Relaxed structures from a DFT study of the aqueous cleavage of the Si-N bond of Si(NH2)2F-NHSiH3 (a cluster model of silicon nitride) by HF; 4 further explicit waters

They can include metastable forms and fragments. Learned potentials proposed many of the starting structures.

The reactants' complex (2 F, 17 H, 3 N, 4 O and 2 Si atoms, singlet), relaxed in B3LYP-D4 in a continuum of water:
28
pbc="F F F"
N 1.497 -0.963 -0.672
Si 0.082 -1.798 0.081
N -0.957 -2.532 -1.01
F 0.817 -2.978 0.901
N -0.683 -0.641 1.031
Si -2.364 -0.508 1.469
F 0.413 0.872 -2.173
O -1.985 -0.104 -2.594
O 0.832 1.8 1.797
O 0.171 2.88 -0.581
O 3.014 0.245 1.394
H 2.132 -0.519 0.037
H 1.135 -0.19 -1.321
H -0.787 -3.467 -1.375
H -1.489 -1.943 -1.657
H -0.111 0.145 1.377
H -2.916 -1.844 1.797
H -3.186 0.075 0.377
H -2.447 0.381 2.652
H 2.076 -1.596 -1.236
H -1.09 0.303 -2.437
H -2.561 0.302 -1.93
H 0.604 2.284 0.957
H 0.679 2.424 2.522
H 0.764 3.576 -0.901
H 0.276 2.122 -1.228
H 2.309 0.903 1.618
H 3.774 0.772 1.106

The products' complex (2 F, 17 H, 3 N, 4 O and 2 Si atoms, singlet), relaxed in B3LYP-D4 in a continuum of water:
28
pbc="F F F"
N -2.364 0.437 -1.117
Si -1.157 1.551 -0.585
N -0.566 1.765 -2.467
F -1.671 1.453 1.023
N 1.038 0.083 2.214
Si 2.721 -0.354 2.283
F -1.428 3.175 -0.614
O 1.468 -1.046 -1.613
O -1.032 -2.123 -0.902
O 0.404 1.102 -0.258
O -0.781 -2.322 1.834
H -1.528 -1.273 -0.998
H -3.149 0.257 -0.493
H 2.195 -1.391 -1.074
H 0.239 2.398 -2.524
H -0.12 -1.887 -1.187
H 3.527 0.886 2.174
H 3.129 -1.064 3.526
H 3.001 -1.243 1.129
H -2.673 0.412 -2.087
H 1.176 -0.226 -1.146
H -0.268 0.881 -2.891
H 0.378 -0.708 2.2
H -0.902 -2.269 0.852
H 0.602 0.793 0.679
H 0.723 0.755 2.917
H -1.67 -2.202 2.199
H -1.29 2.159 -3.076

An intermediate (2 F, 17 H, 3 N, 4 O and 2 Si atoms, singlet), relaxed in B3LYP-D4 in a continuum of water:
28
pbc="F F F"
N -0.481 -0.586 2.271
Si 1.209 -0.899 1.3
N 1.671 0.75 1.609
F 2.696 -1.233 0.528
N 0.329 -1.41 -0.091
Si 1.002 -1.979 -1.579
F 1.539 -2.03 2.459
O 0.356 2.302 -0.307
O -2.072 1.405 0.808
O -0.642 1.205 -2.609
O -2.547 -0.317 -1.348
H -1.04 -1.443 2.325
H -1.08 0.135 1.824
H -0.189 1.597 -1.823
H 1.295 1.234 2.423
H -0.685 -1.309 -0.102
H -0.136 -2.321 -2.47
H 1.83 -3.201 -1.412
H 1.836 -0.967 -2.282
H -0.323 -0.29 3.239
H 0.719 3.2 -0.29
H 2.662 0.965 1.518
H -1.288 1.862 0.436
H -2.352 0.8 0.084
H 0.063 0.803 -3.138
H -1.883 0.161 -1.904
H -3.391 -0.203 -1.809
H 0.901 1.768 0.341

An intermediate (2 F, 17 H, 3 N, 4 O and 2 Si atoms, singlet), relaxed in B3LYP-D4 in a continuum of water:
28
pbc="F F F"
N 0.522 -1.261 -1.112
Si -0.722 -0.008 -1.174
N -1.737 0.312 0.236
F -1.869 -1.153 -1.771
N -0.858 1.005 -2.584
Si -0.017 2.465 -2.924
F 0.474 1.147 -0.507
O -1.5 -0.868 2.665
O 1.004 -1.138 2.857
O 1.028 -2.865 1.014
O 1.986 0.933 1.668
H 0.385 -1.991 -1.811
H 1.471 -0.901 -1.217
H -2.727 0.138 0.063
H -1.643 1.265 0.59
H -1.508 0.684 -3.299
H 1.461 2.309 -2.991
H -0.291 3.561 -1.955
H -0.471 2.938 -4.262
H 1.423 1.056 0.866
H -1.577 -0.459 1.733
H -1.919 -0.234 3.266
H -0.024 -0.982 2.876
H 1.109 -1.886 2.142
H 0.799 -2.264 0.222
H 1.884 -3.266 0.801
H 1.909 1.76 2.169
H 1.409 -0.297 2.439

An intermediate (2 F, 17 H, 3 N, 4 O and 2 Si atoms, singlet), relaxed in B3LYP-D4 in a continuum of water:
28
pbc="F F F"
N -1.218 1.395 -0.811
Si -1.379 -0.258 -0.292
N -2.564 -1.453 -0.583
F -2.151 0.229 1.156
N 0.072 -0.833 0.746
Si 0.052 -2.574 1.229
F -0.482 -0.799 -1.685
O 1.774 -0.091 -3.005
O 2.592 0.213 -0.339
O 1.065 2.426 0.446
O 0.643 1.123 2.836
H -1.912 2.053 -0.46
H -1.055 1.559 -1.803
H -3.41 -1.529 -0.028
H -2.583 -2.016 -1.427
H 0.127 -0.242 1.603
H 0.036 -3.386 -0.001
H -1.142 -2.792 2.066
H 1.291 -2.808 2.002
H 0.966 -0.622 0.252
H 1.651 0.748 -3.475
H 0.893 -0.304 -2.63
H 2.432 0.151 -1.306
H 2.211 1.082 -0.086
H 1.167 3.372 0.264
H 0.242 2.131 -0.041
H 0.808 1.734 2.08
H -0.127 1.492 3.293

An intermediate (2 F, 17 H, 3 N, 4 O and 2 Si atoms, singlet), relaxed in B3LYP-D4 in a continuum of water:
28
pbc="F F F"
N -2.138 -0.442 0.692
Si -0.233 0.023 0.513
N -0.594 1.671 1.173
F 1.335 0.544 0.019
N 0.232 -0.801 2.019
Si 0.759 -2.418 2.199
F -0.037 -1.43 -0.367
O -1.193 3.306 -0.861
O 0.545 -0.285 -3.366
O -0.85 0.66 -1.287
O 2.831 -0.631 -1.89
H -2.766 0.18 0.175
H -2.43 -0.43 1.673
H -0.928 1.644 -1.364
H 0.237 2.074 1.61
H 0.295 -0.219 2.851
H 1.088 -2.648 3.634
H 1.98 -2.765 1.415
H -0.27 -3.428 1.818
H -2.312 -1.39 0.346
H -0.427 3.874 -1.035
H -0.971 2.808 0.005
H 0.702 0.378 -4.056
H 1.43 -0.449 -2.954
H -0.329 0.326 -2.071
H 2.349 -0.277 -1.11
H 3.015 -1.557 -1.674
H -1.32 1.681 1.892

An intermediate (2 F, 17 H, 3 N, 4 O and 2 Si atoms, singlet), relaxed in B3LYP-D4 in a continuum of water:
28
pbc="F F F"
N 0.375 -2.069 -0.272
Si -0.397 -0.448 -1.043
N -1.283 1.021 -2.002
F -1.573 -1.489 -1.757
N 0.829 0.64 -0.345
Si 2.372 1.003 -0.979
F 0.592 -0.678 -2.43
O -2.077 2.411 0.761
O -0.479 -0.262 2.883
O -1.445 -0.226 0.356
O 1.907 -1.463 2.256
H -0.342 -2.742 0.011
H 0.954 -1.873 0.56
H -2.26 -0.745 0.307
H -2.115 0.719 -2.517
H 0.645 0.995 0.59
H 2.335 1.714 -2.289
H 3.254 -0.183 -1.185
H 3.073 1.899 -0.016
H 0.976 -2.55 -0.947
H -3.037 2.487 0.868
H -0.65 1.452 -2.681
H -0.855 -0.233 1.965
H -0.407 0.665 3.155
H -1.906 1.44 0.702
H 1.084 -1.014 2.571
H 2.006 -2.234 2.833
H -1.578 1.761 -1.356

An intermediate (2 F, 17 H, 3 N, 4 O and 2 Si atoms, singlet), relaxed in B3LYP-D4 in a continuum of water:
28
pbc="F F F"
N 1.313 -1.468 -2.28
Si 0.09 -0.732 -0.951
N 1.503 0.398 -0.337
F -1.126 -1.758 -1.545
N -1.185 0.108 0.246
Si -2.93 -0.283 0.022
F -0.318 0.451 -2.096
O 0.6 -0.767 2.863
O -0.688 2.95 0.552
O 0.588 -1.874 0.24
O 1.03 1.708 2.013
H 0.817 -2.116 -2.9
H 1.733 -0.755 -2.885
H 0.813 0.183 2.608
H 2.366 -0.134 -0.187
H 0.054 -2.681 0.254
H -3.671 0.586 0.965
H -3.146 -1.699 0.374
H -3.318 0.033 -1.364
H 2.081 -1.999 -1.859
H 0.692 -1.264 2.024
H 1.724 1.127 -1.022
H -1.074 1.144 0.206
H -0.219 3.331 -0.204
H -0.922 -0.131 1.212
H 0.042 2.562 1.156
H 1.826 2.173 2.306
H 1.325 0.907 0.587

An intermediate (2 F, 17 H, 3 N, 4 O and 2 Si atoms, singlet), relaxed in B3LYP-D4 in a continuum of water:
28
pbc="F F F"
N -1.15 1.697 -0.78
Si 0.454 0.696 -0.289
N 2.111 -0.314 -0.056
F 0.985 0.969 -1.907
N -0.406 -0.976 -1.089
Si -0.294 -1.278 -2.861
F 1.239 2.133 0.16
O 0.544 1.656 3.298
O -2.706 0.045 1.36
O -0.129 0.285 1.192
O 0.603 -2.046 2.076
H -1.09 2.637 -0.377
H -2.002 1.275 -0.391
H 0.301 1.154 2.449
H 2.797 0.277 0.424
H -2.908 -0.889 1.211
H -1.043 -2.526 -3.142
H -0.933 -0.151 -3.566
H 1.125 -1.462 -3.216
H -1.291 1.823 -1.787
H 1.045 2.426 2.99
H 2.554 -0.623 -0.926
H -1.389 -0.962 -0.791
H -1.69 0.102 1.335
H -0.028 -1.779 -0.572
H 0.292 -1.124 1.782
H 1.034 -1.907 2.931
H 1.975 -1.138 0.542
